Relaxed structures: AgAlO2

In AgAlO2, every O atom was replaced by S or Se. Each began in the structure of AgAlO2, and the atoms and the lattice relaxed within its symmetry.

AgAlO2 (R-3m), relaxed in PBEsol+D3 (SIESTA):
{"group": "R-3m", "cell": {"a": 2.872, "c": 18.308}, "sites": [["Ag", "3a", 0, 0, 0], ["Al", "3b", 0, 0, 0.5], ["O", "6c", 0, 0, 0.114]]}

AgAlS2 (R-3m), relaxed in PBEsol+D3 (SIESTA):
{"group": "R-3m", "cell": {"a": 3.479, "c": 21.737}, "sites": [["Ag", "3a", 0, 0, 0], ["Al", "3b", 0, 0, 0.5], ["S", "6c", 0, 0, 0.1072]]}

AgAlSe2 (R-3m), relaxed in PBEsol (Quantum ESPRESSO):
{"group": "R-3m", "cell": {"a": 3.71, "c": 22.809}, "sites": [["Ag", "3a", 0, 0, 0], ["Al", "3b", 0, 0, 0.5], ["Se", "6c", 0, 0, 0.1071]]}

AgAlSe2 (R-3m), relaxed in PBEsol+D3 (SIESTA):
{"group": "R-3m", "cell": {"a": 3.689, "c": 23.005}, "sites": [["Ag", "3a", 0, 0, 0], ["Al", "3b", 0, 0, 0.5], ["Se", "6c", 0, 0, 0.107]]}
